Relaxed surfaces of NiMoO4 (P2/c)

Miller indices refer to the conventional cell with roughly a = 4.6 Å, b = 5.7 Å, c = 4.9 Å, beta = 90.8°. A slab's termination, or an adsorbate's site, needn't be the most stable one. Unless it was free, the lattice is the bulk crystal's, which may come from another functional.

A (111) slab (16 Mo, 16 Ni and 64 O atoms), relaxed in r2SCAN+U:
96
Lattice="7.4879 0 0 -1.0703 11.8697 0 0 0 27.0792" pbc="T T F"
O 0.898 5.34 7.778
O 4.107 11.274 7.777
O 6.606 3.588 8.191
O 2.326 9.523 8.19
O 3.994 2.982 8.538
O -0.285 8.917 8.538
O 1.334 2.477 8.994
O 5.003 5.718 8.992
O 4.543 8.411 8.993
O 0.724 11.653 8.992
Ni 2.968 1.41 9.077
Mo 0.998 4.311 9.126
Ni 6.178 7.345 9.077
Mo 4.207 10.246 9.126
Mo 5.279 3.907 9.286
Mo 1 9.842 9.286
Ni 0.15 0.929 9.569
Ni 3.359 6.864 9.569
O 2.448 5.09 9.906
O 5.656 11.025 9.906
O 6.026 2.02 10.145
O 1.747 7.955 10.145
O -0.278 4.629 10.389
O 2.931 10.564 10.389
O 3.484 1.399 10.971
O 6.692 7.334 10.971
O 4.694 3.811 11.146
O 0.415 9.746 11.147
O 0.874 0.793 11.436
O 4.083 6.728 11.436
Ni 3.145 4.95 11.83
Ni 6.354 10.885 11.83
Mo 5.371 1.989 11.912
Mo 1.091 7.924 11.912
O 1.817 3.392 11.977
O 5.026 9.327 11.977
O 5.694 0.244 12.176
O 1.415 6.178 12.176
Mo 2.176 1.672 12.305
Mo 5.385 7.607 12.305
Ni 0.15 4.589 12.372
Ni 3.359 10.524 12.372
O 6.706 2.805 12.773
O 2.427 8.74 12.773
O 6.057 5.669 13.037
O 1.778 11.604 13.037
O 4.011 2.196 13.229
O -0.268 8.13 13.229
O 3.558 5.003 13.851
O -0.721 10.938 13.851
O 1.512 1.53 14.043
O 4.721 7.465 14.043
O 0.863 4.394 14.306
O 4.072 10.328 14.306
Ni -0.069 2.61 14.707
Ni 3.14 8.545 14.707
Mo 5.392 5.526 14.774
Mo 1.113 11.461 14.774
O 6.154 1.02 14.903
O 1.875 6.955 14.903
O 5.752 3.806 15.102
O 1.473 9.741 15.102
Ni 4.424 2.249 15.25
Mo 2.198 5.209 15.167
Ni 0.145 8.184 15.25
Mo 5.407 11.144 15.167
O 3.486 0.471 15.643
O 6.694 6.406 15.643
O 2.875 3.388 15.933
O 6.084 9.322 15.933
O 4.085 5.799 16.109
O -0.194 11.734 16.109
O 0.358 2.569 16.69
O 3.567 8.504 16.69
O 1.543 5.178 16.934
O 4.751 11.113 16.934
O 5.121 2.109 17.173
O 0.842 8.044 17.173
Ni 4.209 0.335 17.51
Ni -0.069 6.269 17.51
Mo 2.29 3.291 17.794
Mo 5.499 9.226 17.794
Mo 6.571 2.888 17.953
Ni 4.601 5.789 18.002
Mo 2.292 8.823 17.953
Ni 0.321 11.724 18.002
O 2.565 1.481 18.087
O 6.235 4.722 18.085
O 5.774 7.416 18.087
O 1.955 10.657 18.086
O 3.575 4.217 18.541
O -0.704 10.151 18.541
O 0.963 3.611 18.889
O 4.173 9.546 18.889
O 6.67 1.859 19.301
O 2.391 7.794 19.302

A (11-1) slab (16 Mo, 16 Ni and 64 O atoms), relaxed in r2SCAN+U:
96
Lattice="7.4879 0 0 1.2319 11.7515 0 0 0 26.4103" pbc="T T F"
O 1.643 5.549 7.181
O 6.003 11.425 7.181
O 2.161 0.569 8.102
O 6.05 3.706 8.088
O 6.52 6.445 8.102
O 2.922 9.582 8.089
O 7.068 0.675 8.583
O 3.939 6.551 8.583
Ni 3.119 2.229 8.749
O 3.535 4.161 8.726
Mo 5.401 5.225 8.73
Ni 7.479 8.105 8.749
O 7.895 10.036 8.726
Mo 2.273 11.1 8.73
Mo 2.122 5.53 8.785
Mo 6.482 11.406 8.785
Ni 7.436 2.607 9.124
Ni 4.308 8.482 9.124
O 4.656 1.309 9.462
O 1.527 7.184 9.462
O 0.866 4.439 9.57
O 5.226 10.314 9.57
O 1.742 2.093 10.167
O 6.102 7.969 10.167
O 5.717 5.128 10.471
O 2.589 11.004 10.471
O 6.622 2.636 10.92
O 3.494 8.512 10.92
O 2.88 5.812 11.091
O 7.24 11.688 11.091
Ni 7.448 4.506 11.441
Ni 4.32 10.382 11.441
Mo 5.342 1.547 11.593
O 3.981 2.957 11.597
Mo 2.214 7.423 11.593
O 8.341 8.833 11.597
O 3.499 0.593 11.831
O 7.859 6.469 11.831
Mo 2.165 1.976 11.909
Mo 6.524 7.851 11.909
Ni 4.44 4.896 12.037
Ni 1.312 10.772 12.037
O 1.509 3.637 12.439
O 5.869 9.512 12.439
O 0.862 0.944 12.585
O 5.222 6.819 12.585
O 6.177 4.348 13.069
O 3.049 10.224 13.069
O 5.67 1.527 13.341
O 2.542 7.403 13.341
O 3.498 4.932 13.825
O 7.858 10.808 13.825
O 2.851 2.239 13.972
O 7.211 8.115 13.972
Ni 7.408 0.98 14.373
Ni 4.28 6.855 14.373
Mo 2.195 3.9 14.501
Mo 6.555 9.776 14.501
O 0.861 5.282 14.579
O 5.221 11.158 14.579
O 0.379 2.919 14.813
Mo 6.506 4.329 14.817
O 4.739 8.795 14.813
Mo 3.378 10.205 14.817
Ni 4.4 1.369 14.97
Ni 1.272 7.245 14.97
O 1.479 0.063 15.319
O 5.839 5.939 15.319
O 5.226 3.239 15.491
O 2.098 9.115 15.491
O 6.131 0.747 15.939
O 3.003 6.623 15.939
O 2.618 3.783 16.243
O 6.978 9.659 16.243
O 3.494 1.437 16.84
O 7.854 7.313 16.841
O 7.192 4.567 16.948
O 4.064 10.443 16.948
Ni 4.412 3.269 17.286
Ni 1.284 9.145 17.286
Mo 2.238 0.346 17.625
Mo 6.598 6.221 17.625
Mo 6.447 0.651 17.68
O 0.824 1.715 17.684
Ni 1.241 3.646 17.661
Mo 3.319 6.527 17.68
O 5.184 7.591 17.684
Ni 5.601 9.522 17.661
O 4.78 5.2 17.827
O 1.652 11.076 17.827
O 5.797 2.17 18.322
O 2.199 5.307 18.309
O 2.669 8.045 18.322
O 6.559 11.182 18.308
O 2.717 0.327 19.23
O 7.077 6.202 19.23
